Relaxed surfaces of PtNiAl2 (P21)

Miller indices refer to the conventional cell with roughly a = 9.5 Å, b = 4.8 Å, c = 4.8 Å, beta = 90.0°. A slab's termination, or an adsorbate's site, needn't be the most stable one. Unless it was free, the lattice is the bulk crystal's, which may come from another functional.

A (100) slab (8 Al, 4 Ni and 4 Pt atoms), relaxed in RPBE:
16
Lattice="4.8089 0 0 0 4.8318 0 0 0 22.319" pbc="T T F"
Al 1.641 1.928 7.234
Pt 0.766 4.354 7.251
Al 3.142 4.402 8.026
Pt 4.036 1.971 8.14
Al 0.757 0.497 9.623
Ni 1.724 2.97 9.62
Ni 3.104 0.524 10.456
Al 4.065 2.94 10.46
Al 1.661 1.949 11.859
Ni 0.699 4.365 11.863
Ni 4.128 1.919 12.699
Al 3.162 4.392 12.696
Pt 1.632 2.918 14.179
Al 0.737 0.487 14.293
Pt 3.17 0.535 15.068
Al 4.046 2.961 15.085

A (100) slab with Cl added as an adsorbate (16 Al, 1 Cl, 8 Ni and 8 Pt atoms), relaxed in RPBE with the first 16 atoms held:
33
Lattice="4.8089 4.8318 0 -4.8089 4.8318 0 0 0 22.319" pbc="T T F"
Al 1.641 1.928 5.984
Pt -4.043 4.354 6.001
Pt 0.766 4.354 6.001
Al 1.641 6.76 5.984
Al -1.667 4.402 6.776
Al 3.142 4.402 6.776
Pt -0.773 1.971 6.89
Pt -0.773 6.803 6.89
Ni 1.724 2.97 8.37
Al -4.052 5.329 8.373
Al 0.757 5.329 8.373
Ni 1.724 7.802 8.37
Al -0.743 2.94 9.21
Ni -1.705 5.356 9.206
Ni 3.104 5.356 9.206
Al -0.743 7.772 9.21
Al 1.676 1.952 10.618
Ni -4.097 4.369 10.595
Ni 0.719 4.351 10.596
Al 1.651 6.778 10.607
Ni -0.675 1.924 11.433
Al -1.643 4.392 11.438
Al 3.194 4.379 11.462
Ni -0.684 6.773 11.492
Pt 1.671 2.92 12.937
Pt 1.59 7.755 12.91
Al -4.082 5.32 13.02
Al 0.736 5.31 13.019
Al -0.762 2.976 13.809
Pt -1.65 5.357 13.758
Pt 3.157 5.414 13.768
Al -0.774 7.822 14.161
Cl -0.608 7.482 16.298

A (100) slab with OH added as an adsorbate (16 Al, 1 H, 8 Ni, 1 O and 8 Pt atoms), relaxed in RPBE with the first 16 atoms held:
34
Lattice="4.8089 4.8318 0 -4.8089 4.8318 0 0 0 22.319" pbc="T T F"
Al 1.641 1.928 5.984
Pt -4.043 4.354 6.001
Pt 0.766 4.354 6.001
Al 1.641 6.76 5.984
Al -1.667 4.402 6.776
Al 3.142 4.402 6.776
Pt -0.773 1.971 6.89
Pt -0.773 6.803 6.89
Ni 1.724 2.97 8.37
Al -4.052 5.329 8.373
Al 0.757 5.329 8.373
Ni 1.724 7.802 8.37
Al -0.743 2.94 9.21
Ni -1.705 5.356 9.206
Ni 3.104 5.356 9.206
Al -0.743 7.772 9.21
Al 1.65 1.946 10.609
Ni -4.096 4.353 10.6
Ni 0.708 4.368 10.594
Al 1.677 6.785 10.619
Al 3.156 4.384 11.431
Ni -0.675 6.755 11.429
Ni -0.684 1.931 11.492
Al -1.616 4.376 11.462
Pt 1.575 2.924 12.915
Pt 1.674 7.753 12.942
Al -4.08 5.309 13.02
Al 0.719 5.323 13.014
Pt 3.147 5.348 13.746
Pt -1.663 5.427 13.76
Al -0.764 7.81 13.797
Al -0.789 3 14.195
O -0.703 2.743 15.925
H 0.127 2.457 16.333

A (100) slab (16 Al, 8 Ni and 8 Pt atoms), relaxed in RPBE with the first 16 atoms held:
32
Lattice="4.8089 4.8318 0 -4.8089 4.8318 0 0 0 22.319" pbc="T T F"
Al 1.641 1.928 5.984
Pt -4.043 4.354 6.001
Pt 0.766 4.354 6.001
Al 1.641 6.76 5.984
Al -1.667 4.402 6.776
Al 3.142 4.402 6.776
Pt -0.773 1.971 6.89
Pt -0.773 6.803 6.89
Ni 1.724 2.97 8.37
Al -4.052 5.329 8.373
Al 0.757 5.329 8.373
Ni 1.724 7.802 8.37
Al -0.743 2.94 9.21
Ni -1.705 5.356 9.206
Ni 3.104 5.356 9.206
Al -0.743 7.772 9.21
Al 1.661 1.946 10.607
Ni -4.108 4.363 10.612
Ni 0.701 4.363 10.612
Al 1.661 6.778 10.607
Ni -0.682 1.918 11.446
Al -1.645 4.392 11.445
Al 3.163 4.392 11.444
Ni -0.682 6.75 11.446
Pt 1.629 2.92 12.924
Pt 1.63 7.752 12.924
Al -4.072 5.323 13.038
Al 0.737 5.323 13.038
Al -0.768 2.965 13.836
Pt -1.64 5.373 13.811
Pt 3.169 5.373 13.811
Al -0.768 7.797 13.835
